Relaxed surfaces of GeNb3S6 (P63/mcm)

Miller indices refer to the conventional cell with roughly a = 5.8 Å, c = 13.4 Å. A slab's termination, or an adsorbate's site, needn't be the most stable one. Unless it was free, the lattice is the bulk crystal's, which may come from another functional.

A (0001) slab (4 Ge, 12 Nb and 24 S atoms), relaxed in r2SCAN+rVV10:
40
Lattice="5.7879 0 0 0 10.025 0 0 0 28.2098" pbc="T T F"
Ge 5.749 0 7.798
S 1.961 0 9.145
S 4.793 1.73 9.169
S 1.942 3.354 9.189
S 4.857 5.012 9.211
S 1.942 6.671 9.189
S 4.793 8.295 9.169
Nb 5.779 0 10.72
Nb 2.857 1.675 10.747
Nb 2.92 5.012 10.727
Nb 2.857 8.35 10.747
Nb 0.046 3.348 10.755
Nb 0.046 6.677 10.755
S 1.918 0 12.301
S 4.816 1.672 12.288
S 1.945 3.339 12.322
S 4.845 5.012 12.315
S 1.945 6.686 12.322
S 4.816 8.353 12.288
Ge 5.743 0 14.07
Ge 2.939 5.012 14.14
S 3.837 0 15.895
S 0.949 1.674 15.887
S 3.866 3.34 15.922
S 0.976 5.012 15.909
S 3.866 6.685 15.922
S 0.949 8.351 15.887
Nb 5.762 0 17.483
Nb 2.848 1.665 17.455
Nb 0.037 3.337 17.463
Nb 2.903 5.012 17.49
Nb 0.037 6.688 17.463
Nb 2.848 8.36 17.455
S 3.825 0 18.999
S 0.952 1.659 19.02
S 3.889 3.283 19.041
S 3.889 6.742 19.041
S 0.952 8.366 19.02
S 0.933 5.012 19.065
Ge 2.933 5.012 20.412

A (11-23) slab (10 Ge, 30 Nb and 60 S atoms), relaxed in r2SCAN+rVV10 with the first 40 atoms held:
100
Lattice="10.025 0 0 5.0125 15.9917 0 0 0 26.5399" pbc="T T F"
Ge 5.012 15.346 11.206
Nb 6.683 10.956 11.814
Nb 10.025 10.956 11.814
Nb 13.367 10.956 11.814
S 8.347 12.794 11.849
S 11.703 12.794 11.849
S 5.012 12.787 11.859
S 3.335 4.532 12.261
S 6.69 4.532 12.261
S 10.025 4.538 12.251
Ge 5.012 6.565 12.422
S 3.335 8.598 12.583
S 6.69 8.598 12.583
S 10.025 8.592 12.593
S 1.678 0.336 12.994
S 5.012 0.343 12.984
S 8.347 0.336 12.994
Nb 3.342 2.174 13.029
Nb 6.683 2.174 13.029
Nb 10.025 2.174 13.029
Ge 10.025 13.775 13.637
Nb 5.012 9.384 14.244
Nb 8.354 9.384 14.244
Nb 11.696 9.384 14.244
S 6.69 11.223 14.279
S 10.025 11.216 14.289
S 13.36 11.223 14.279
S 1.678 2.961 14.691
S 5.012 2.967 14.681
S 8.347 2.961 14.691
Ge 10.025 4.994 14.852
S 5.012 7.021 15.023
S 8.347 7.027 15.013
S 11.703 7.027 15.013
S 5.012 14.763 15.415
S 8.347 14.757 15.425
S 11.703 14.757 15.425
Nb 1.671 0.603 15.46
Nb 5.012 0.603 15.46
Nb 8.354 0.603 15.46
S 2.004 5.885 6.416
S 8.021 5.885 6.416
S 10.025 7.862 7.469
Ge 5.012 10.09 7.73
S 6.626 11.829 7.687
S 13.424 11.829 7.687
S 10.025 12.132 7.792
S 5.012 3.501 8.001
Nb 10.025 5.336 8.045
S 1.581 3.364 8.167
S 8.444 3.364 8.167
Nb 3.163 5.139 8.214
Nb 6.862 5.139 8.214
Ge 5.012 0.674 9.013
Nb 5.012 12.582 9.379
Nb 8.345 12.623 9.412
Nb 11.705 12.623 9.412
S 6.635 14.427 9.41
S 13.415 14.427 9.41
Ge 10.025 8.154 9.618
S 5.012 6.142 9.655
S 8.371 6.078 9.821
S 11.679 6.078 9.821
S 10.025 14.5 9.854
S 8.358 10.235 10.127
S 11.692 10.235 10.127
S 5.012 10.148 10.182
S 3.376 1.869 10.551
S 6.649 1.869 10.551
S 10.025 1.892 10.581
Nb 1.682 3.714 10.6
Nb 5.012 3.746 10.575
Nb 8.343 3.714 10.6
Ge 5.012 11.89 15.903
Nb 3.322 7.778 16.725
Nb 6.703 7.778 16.725
Nb 10.025 7.823 16.725
S 8.318 9.694 16.704
S 11.732 9.694 16.704
S 5.012 9.591 16.752
Ge 5.012 3.122 17.07
S 10.025 1.327 17.215
S 3.255 1.418 17.188
S 6.77 1.418 17.188
S 3.301 5.365 17.43
S 6.724 5.365 17.43
S 10.025 5.411 17.485
Nb 5.012 14.999 17.719
Nb 8.502 15.131 17.774
Nb 11.548 15.131 17.774
Ge 10.025 10.415 18.233
S 6.779 13.689 18.579
S 13.271 13.689 18.579
Nb 5.012 6.443 18.83
Nb 8.311 6.453 18.881
Nb 11.739 6.453 18.881
S 3.356 8.177 19.243
S 6.669 8.177 19.243
S 10.025 8.162 19.267
S 10.025 15.328 19.558

A (11-23) slab (10 Ge, 30 Nb and 60 S atoms), relaxed in r2SCAN+rVV10 with the first 39 atoms held:
100
Lattice="10.025 0 0 5.0125 15.9917 0 0 0 26.7707" pbc="T T F"
Nb 1.671 1.248 11.643
Nb 5.012 1.248 11.643
Nb 8.354 1.248 11.643
S 3.335 3.087 11.678
S 6.69 3.087 11.678
S 10.025 3.08 11.688
S 6.69 10.816 12.09
S 10.025 10.823 12.08
S 13.36 10.816 12.09
Ge 5.012 12.849 12.251
S 6.69 14.883 12.412
S 10.025 14.876 12.422
S 13.36 14.883 12.412
S 5.012 6.627 12.813
S 8.347 6.621 12.823
S 11.703 6.621 12.823
Nb 3.342 8.459 12.858
Nb 6.683 8.459 12.858
Nb 10.025 8.459 12.858
Ge 5.012 4.068 13.466
S 1.678 1.515 14.108
S 5.012 1.509 14.118
S 8.347 1.515 14.108
Nb 5.012 15.669 14.073
Nb 8.354 15.669 14.073
Nb 11.696 15.669 14.073
S 8.347 9.245 14.52
S 11.703 9.245 14.52
S 5.012 9.252 14.51
Ge 10.025 11.278 14.681
S 8.347 13.311 14.842
S 11.703 13.311 14.842
S 5.012 13.305 14.852
S 10.025 5.056 15.244
S 3.335 5.049 15.254
S 6.69 5.049 15.254
Nb 5.012 6.888 15.289
Nb 8.354 6.888 15.289
Nb 11.696 6.888 15.289
S 1.624 2.045 7.488
S 8.401 2.045 7.488
Ge 10.025 0.334 7.583
S 5.012 2.292 7.591
S 5.012 9.732 7.859
S 8.344 9.696 7.858
S 11.706 9.696 7.858
Nb 6.696 11.435 8.25
Nb 10.025 11.395 8.309
Nb 13.353 11.435 8.25
Ge 5.012 6.954 8.868
S 1.622 4.665 9.139
S 8.403 4.665 9.139
Nb 10.025 2.804 9.177
Nb 3.366 2.871 9.236
Nb 6.659 2.871 9.236
S 5.012 4.743 9.597
S 5.012 12.51 9.638
S 8.325 12.48 9.696
S 11.725 12.48 9.696
S 3.291 0.505 9.934
S 6.734 0.505 9.934
S 10.025 0.404 10.027
Ge 10.025 14.804 9.99
S 3.368 8.171 10.384
S 6.657 8.171 10.384
S 10.025 8.204 10.4
Nb 8.35 10.043 10.378
Nb 11.7 10.043 10.378
Nb 5.012 10.065 10.368
Ge 10.025 5.437 10.81
Ge 10.025 2.723 16.112
S 5.012 15.939 16.53
Nb 6.688 14.09 16.554
Nb 10.025 14.058 16.563
Nb 13.362 14.09 16.554
S 8.388 15.953 16.556
S 11.662 15.953 16.556
S 10.025 7.649 16.941
S 3.295 7.583 17.023
S 6.73 7.583 17.023
Ge 5.012 9.279 16.963
S 5.012 3.307 17.207
S 6.704 11.646 17.215
S 13.346 11.646 17.215
S 10.025 11.613 17.284
Nb 3.38 5.194 17.717
Nb 6.645 5.194 17.717
S 1.595 3.407 17.771
S 8.43 3.407 17.771
Nb 10.025 5.381 17.895
Ge 5.012 1.193 18.101
Nb 5.012 12.725 18.611
Nb 8.329 12.677 18.67
Nb 11.721 12.677 18.67
S 6.695 14.423 19.071
S 10.025 14.364 19.075
S 13.355 14.423 19.071
S 5.012 5.669 19.369
S 8.295 5.961 19.371
S 11.755 5.961 19.371

A (11-22) slab (8 Ge, 24 Nb and 48 S atoms), relaxed in r2SCAN+rVV10 with the first 32 atoms held:
80
Lattice="10.025 0 0 0 14.6239 0 0 0 25.4106" pbc="T T F"
S 1.678 2.611 11.105
S 5.012 2.606 11.116
S 8.347 2.611 11.105
Nb 0 0.793 11.376
Nb 3.342 0.793 11.376
Nb 6.683 0.793 11.376
Nb 1.671 8.104 11.376
Nb 5.012 8.104 11.376
Nb 8.354 8.104 11.376
S 0 6.291 11.637
S 3.335 6.286 11.648
S 6.69 6.286 11.648
S 0 13.215 12.537
S 3.335 13.219 12.526
S 6.69 13.219 12.526
Ge 0 3.876 12.705
Ge 5.012 11.188 12.705
S 0 9.161 12.874
S 3.335 9.156 12.884
S 6.69 9.156 12.884
S 0 1.461 13.774
S 3.335 1.465 13.763
S 6.69 1.465 13.763
Nb 0 6.959 14.034
Nb 3.342 6.959 14.034
Nb 6.683 6.959 14.034
Nb 1.671 14.271 14.034
Nb 5.012 14.271 14.034
Nb 8.354 14.271 14.034
S 1.678 5.141 14.305
S 5.012 5.145 14.294
S 8.347 5.141 14.305
Ge 0 7.81 6.497
S 1.882 9.383 6.754
S 8.143 9.383 6.754
S 3.285 2.02 7.287
S 6.74 2.02 7.287
S 0 11.673 7.681
S 0 3.464 8.097
Nb 0 9.309 8.689
S 5.012 7.481 8.819
Nb 3.102 9.11 8.768
Nb 6.923 9.11 8.768
Nb 5.012 1.786 8.851
Nb 1.546 1.875 8.888
Nb 8.479 1.875 8.888
S 1.593 7.308 9.043
S 8.432 7.308 9.043
Ge 0 12.299 9.764
S 1.654 14.317 9.833
S 5.012 14.305 9.829
S 8.371 14.317 9.833
S 5.012 10.275 10.016
Ge 5.012 5.409 10.131
S 1.703 10.315 10.25
S 8.322 10.315 10.25
S 1.691 11.997 15.116
S 8.334 11.997 15.116
Ge 5.012 2.366 15.294
S 5.012 11.953 15.318
S 1.72 8.087 15.543
S 8.305 8.087 15.543
S 5.012 7.972 15.619
Ge 0 10.419 16.257
S 5.012 0.249 16.543
S 1.654 0.418 16.493
S 8.371 0.418 16.493
Nb 5.012 5.777 16.535
Nb 1.535 5.977 16.532
Nb 8.49 5.977 16.532
Nb 0 13.224 16.541
Nb 3.171 13.194 16.558
Nb 6.854 13.194 16.558
Ge 5.012 10.731 17.638
S 3.242 4.76 17.672
S 6.783 4.76 17.672
S 0 6.503 18.236
S 0 11.629 18.229
S 3.266 11.976 18.509
S 6.759 11.976 18.509

A (11-22) slab (8 Ge, 24 Nb and 48 S atoms), relaxed in r2SCAN+rVV10 with the first 32 atoms held:
80
Lattice="10.025 0 0 0 14.6239 0 0 0 25.2424" pbc="T T F"
S 0 3.752 11.116
S 3.335 3.756 11.105
S 6.69 3.756 11.105
Nb 1.671 1.938 11.376
Nb 5.012 1.938 11.376
Nb 8.354 1.938 11.376
Nb 0 9.25 11.376
Nb 3.342 9.25 11.376
Nb 6.683 9.25 11.376
S 1.678 7.432 11.648
S 5.012 7.436 11.637
S 8.347 7.432 11.648
S 1.678 14.365 12.526
S 5.012 14.36 12.537
S 8.347 14.365 12.526
Ge 5.012 5.021 12.705
Ge 0 12.333 12.705
S 1.678 10.301 12.884
S 5.012 10.306 12.874
S 8.347 10.301 12.884
S 1.678 2.611 13.763
S 5.012 2.606 13.774
S 8.347 2.611 13.763
Nb 0 0.793 14.034
Nb 3.342 0.793 14.034
Nb 6.683 0.793 14.034
Nb 1.671 8.104 14.034
Nb 5.012 8.104 14.034
Nb 8.354 8.104 14.034
S 0 6.291 14.294
S 3.335 6.286 14.305
S 6.69 6.286 14.305
S 1.857 10.52 6.484
S 8.168 10.52 6.484
Ge 0 11.9 6.908
S 1.723 3.189 7.292
S 8.302 3.189 7.292
Ge 5.012 8.2 7.266
S 5.012 12.461 7.526
S 5.012 4.582 8.071
Nb 1.599 10.439 8.792
Nb 8.426 10.439 8.792
Nb 5.012 10.455 8.761
Nb 0 2.927 8.853
Nb 3.455 3.017 8.891
Nb 6.57 3.017 8.891
S 0 8.622 8.905
S 3.323 8.605 8.924
S 6.702 8.605 8.924
Ge 5.012 13.336 9.665
S 0 0.821 9.833
S 3.364 0.839 9.83
S 6.661 0.839 9.83
Ge 0 6.517 10.181
S 3.29 11.476 10.248
S 6.735 11.476 10.248
S 0 11.521 10.299
S 3.356 13.233 15.198
S 6.669 13.233 15.198
Ge 0 3.522 15.281
S 0 13.227 15.377
S 0 9.138 15.619
S 3.298 9.232 15.553
S 6.727 9.232 15.553
Ge 5.012 11.321 15.692
S 3.427 1.559 16.378
S 6.598 1.559 16.378
Nb 0 6.945 16.527
Nb 3.477 7.111 16.539
Nb 6.548 7.111 16.539
S 0 1.457 16.576
Nb 1.863 14.406 16.631
Nb 8.162 14.406 16.631
Nb 5.012 14.27 16.84
S 1.763 5.895 17.656
S 8.262 5.895 17.656
S 5.012 11.87 17.793
S 5.012 7.625 18.237
S 3.017 13.993 18.534
S 7.008 13.993 18.534

A (11-20) slab (8 Ge, 24 Nb and 48 S atoms), relaxed in r2SCAN+rVV10 with the first 34 atoms held:
80
Lattice="10.025 0 0 0 13.4298 0 0 0 26.3677" pbc="T T F"
S 0 1.795 11.264
S 3.335 1.795 11.253
S 6.69 1.795 11.253
S 0 4.92 11.264
S 3.335 4.92 11.253
S 6.69 4.92 11.253
Ge 5.012 0 12.221
Nb 1.671 3.357 12.221
Nb 5.012 3.357 12.221
Nb 8.354 3.357 12.221
Ge 5.012 6.715 12.221
Nb 1.671 10.072 12.221
Nb 5.012 10.072 12.221
Nb 8.354 10.072 12.221
S 0 8.51 13.178
S 3.335 8.51 13.19
S 6.69 8.51 13.19
S 0 11.635 13.178
S 3.335 11.635 13.19
S 6.69 11.635 13.19
S 1.678 1.795 14.147
S 8.347 1.795 14.147
S 1.678 4.92 14.147
S 8.347 4.92 14.147
S 5.012 1.795 14.158
S 5.012 4.92 14.158
Ge 0 0 15.115
Nb 0 3.357 15.115
Nb 3.342 3.357 15.115
Nb 6.683 3.357 15.115
Ge 0 6.715 15.115
Nb 0 10.072 15.115
Nb 3.342 10.072 15.115
Nb 6.683 10.072 15.115
S 1.658 10.07 7.572
S 5.012 10.071 7.621
S 8.367 10.072 7.572
S 1.633 1.842 8.24
S 8.391 1.843 8.24
S 1.634 4.872 8.24
S 8.391 4.873 8.24
S 5.012 1.79 8.458
S 5.013 4.926 8.459
Ge -0.001 0.395 9.175
Ge 0.001 6.32 9.175
Nb 0 3.358 9.267
Nb 3.399 3.357 9.307
Nb 6.626 3.358 9.307
Nb 0 10.071 9.328
Nb 3.296 10.072 9.319
Nb 6.729 10.071 9.319
S 1.686 8.489 10.325
S 5.012 8.47 10.286
S 8.339 8.489 10.325
S 1.686 11.655 10.324
S 5.013 11.673 10.285
S 8.339 11.654 10.324
S 5.006 8.427 15.968
S 5.02 11.719 15.968
S 1.713 8.483 16.143
S 8.344 8.461 16.106
S 1.681 11.684 16.104
S 8.312 11.662 16.142
S 3.348 1.671 17.048
S 6.702 1.699 17.033
S 3.324 5.016 17.033
S 6.678 5.044 17.048
S 10.018 1.724 17.1
S 0.008 4.991 17.1
Nb 5.012 3.357 17.622
Nb 1.73 3.342 17.664
Nb 8.296 3.373 17.665
Nb 5.012 10.073 17.788
Nb 8.225 10.012 17.862
Nb 1.801 10.136 17.862
Ge 4.659 7.467 18.222
Ge 5.376 12.675 18.222
S 6.548 8.687 19.086
S 3.479 11.463 19.084
S 0 10.079 19.423

A (11-21) slab (8 Ge, 24 Nb and 48 S atoms), relaxed in r2SCAN+rVV10 with the first 24 atoms held:
80
Lattice="10.025 0 0 5.0125 13.738 0 0 0 26.0066" pbc="T T F"
Nb 1.671 2.672 10.926
Nb 5.012 2.672 10.926
Nb 8.354 2.672 10.926
Ge 5.012 5.955 11.634
Nb 5.012 9.237 12.341
Nb 8.354 9.237 12.341
Nb 11.696 9.237 12.341
S 1.678 0.739 12.479
S 5.012 0.737 12.491
S 8.347 0.739 12.479
S 10.025 7.508 12.947
S 3.335 7.505 12.959
S 6.69 7.505 12.959
Ge 5.012 12.519 13.048
S 1.678 3.794 13.138
S 5.012 3.792 13.149
S 8.347 3.794 13.138
S 6.69 10.56 13.617
S 10.025 10.563 13.605
S 13.36 10.56 13.617
Nb 3.342 2.063 13.755
Nb 6.683 2.063 13.755
Nb 10.025 2.063 13.755
Ge 10.025 5.345 14.463
S 5.012 2.817 6.595
S 1.68 4.487 7.101
S 8.345 4.487 7.101
S 6.765 10.512 7.481
S 13.285 10.512 7.481
S 10.025 11.039 7.709
Ge 10.025 5.965 8.024
Ge 5.012 11.903 8.074
Nb 3.454 3.277 8.301
Nb 6.571 3.277 8.301
Nb 10.025 3.204 8.354
Ge 10.025 12.554 9.451
S 3.307 1.339 9.605
S 6.718 1.339 9.605
Nb 6.819 9.736 9.65
Nb 13.231 9.736 9.65
S 10.025 1.276 9.696
Nb 10.025 9.748 9.65
S 8.375 7.969 10.083
S 11.675 7.969 10.083
S 5.012 8.084 10.054
S 3.358 4.485 10.326
S 6.667 4.485 10.326
S 10.025 4.436 10.386
S 5.012 11.231 10.607
S 8.322 11.214 10.797
S 11.728 11.214 10.797
Nb 3.364 8.61 15.175
Nb 6.661 8.61 15.175
Nb 10.025 8.639 15.155
S 3.347 0.177 15.36
S 6.678 0.177 15.36
S 10.025 0.203 15.521
S 5.012 6.828 15.719
S 8.376 6.816 15.759
S 11.674 6.816 15.759
S 3.424 3.312 15.886
S 6.601 3.312 15.886
S 10.025 3.269 16.066
Ge 10.025 12.169 16.24
S 5.012 10.009 16.435
Nb 1.848 1.639 16.51
Nb 8.177 1.639 16.51
S 8.313 9.946 16.501
S 11.737 9.946 16.501
Nb 5.012 1.525 16.742
Nb 5.012 8.061 17.746
Nb 8.471 7.996 17.799
Nb 11.579 7.996 17.799
Ge 5.012 5.239 18.027
S 10.025 13.126 18.187
S 3.017 1.673 18.461
S 7.008 1.673 18.461
S 3.331 6.747 18.955
S 6.694 6.747 18.955
S 10.025 8.447 19.506

A (10-12) slab (6 Ge, 18 Nb and 36 S atoms), relaxed in r2SCAN+rVV10 with the first 20 atoms held:
60
Lattice="5.7879 0 0 0 16.7589 0 0 0 26.4316" pbc="T T F"
S 3.863 4.824 11.407
S 4.819 13.204 11.407
Ge 2.894 2.383 11.678
Ge 0 10.762 11.678
S 0.969 8.32 11.948
S 1.925 16.699 11.948
Nb 0 6.073 12.347
Nb 2.894 14.452 12.347
S 0.957 3.821 12.751
S 1.937 12.2 12.751
S 3.863 7.329 13.276
S 4.819 15.708 13.276
Nb 2.894 5.073 13.686
Nb 0 13.452 13.686
S 3.863 2.817 14.096
S 4.819 11.197 14.096
S 0.957 6.325 14.621
S 1.937 14.705 14.621
Nb 0 4.074 15.025
Nb 2.894 12.453 15.025
S 4.72 1.868 7.088
S 3.962 10.247 7.088
S 0.941 7.785 7.316
S 1.953 16.164 7.316
Ge 0.092 5.69 7.851
Ge 2.802 14.069 7.851
Nb 0.179 0.718 8.45
Nb 2.715 9.098 8.45
S 3.819 6.84 8.699
S 4.863 15.22 8.699
S 1.973 2.021 9.309
S 0.921 10.4 9.309
Nb 0.004 8.053 9.668
Nb 2.89 16.432 9.668
S 0.987 5.76 10.101
S 1.906 14.139 10.101
S 4.833 0.937 10.599
S 3.849 9.316 10.599
Nb 2.871 7.059 11.013
Nb 0.023 15.438 11.013
S 0.943 1.818 15.401
S 1.951 10.197 15.401
Ge 2.889 7.486 15.515
Ge 0.005 15.865 15.515
S 3.867 5.299 16.003
S 4.815 13.678 16.003
Nb 2.832 3.078 16.36
Nb 0.062 11.458 16.36
S 3.835 0.745 16.754
S 4.847 9.124 16.754
S 0.937 4.36 17.323
S 1.957 12.739 17.323
Nb 0.044 2.158 17.623
Nb 2.85 10.537 17.623
Nb 2.738 1.334 18.704
S 3.851 3.358 18.734
Nb 0.156 9.714 18.704
S 4.83 11.738 18.734
S 0.607 0.779 19.512
S 2.287 9.158 19.512

A (10-10) slab (6 Ge, 18 Nb and 36 S atoms), relaxed in r2SCAN+rVV10:
60
Lattice="5.7879 0 0 0 13.4298 0 0 0 28.1604" pbc="T T F"
S 2.018 1.699 7.323
S 2.018 5.016 7.323
S 3.77 8.414 7.323
S 3.77 11.731 7.323
Nb 0.358 3.357 7.707
Nb 5.43 10.072 7.707
Ge 2.894 0 8.975
Ge 2.894 6.715 8.975
S 4.85 1.771 9.051
Nb 2.905 3.357 9.059
S 4.85 4.944 9.051
S 0.938 8.486 9.051
Nb 2.883 10.072 9.059
S 0.938 11.659 9.051
Nb 0.065 3.357 10.73
Nb 5.723 10.072 10.73
S 1.982 1.8 10.774
S 1.982 4.915 10.774
S 3.806 8.515 10.774
S 3.806 11.63 10.774
S 4.874 1.79 12.39
Nb 2.95 3.357 12.42
S 4.874 4.925 12.39
S 0.914 8.505 12.39
Nb 2.838 10.072 12.42
S 0.914 11.64 12.39
Ge 0 0 14.08
S 1.987 1.781 14.08
Nb 0.049 3.357 14.08
S 1.987 4.934 14.08
Ge 0 6.715 14.08
S 3.801 8.496 14.08
Nb 5.739 10.072 14.08
S 3.801 11.649 14.08
Nb 2.95 3.357 15.74
Nb 2.838 10.072 15.74
S 4.874 1.79 15.77
S 4.874 4.925 15.77
S 0.914 8.505 15.77
S 0.914 11.64 15.77
S 1.982 1.8 17.386
Nb 0.065 3.357 17.431
S 1.982 4.915 17.386
S 3.806 8.515 17.386
Nb 5.723 10.072 17.431
S 3.806 11.63 17.386
S 4.85 1.771 19.109
Nb 2.905 3.357 19.101
S 4.85 4.944 19.109
S 0.938 8.486 19.109
Nb 2.883 10.072 19.101
S 0.938 11.659 19.109
Ge 2.894 0 19.185
Ge 2.894 6.715 19.185
Nb 0.358 3.357 20.454
Nb 5.43 10.072 20.454
S 2.018 1.699 20.837
S 2.018 5.016 20.837
S 3.77 8.414 20.837
S 3.77 11.731 20.837
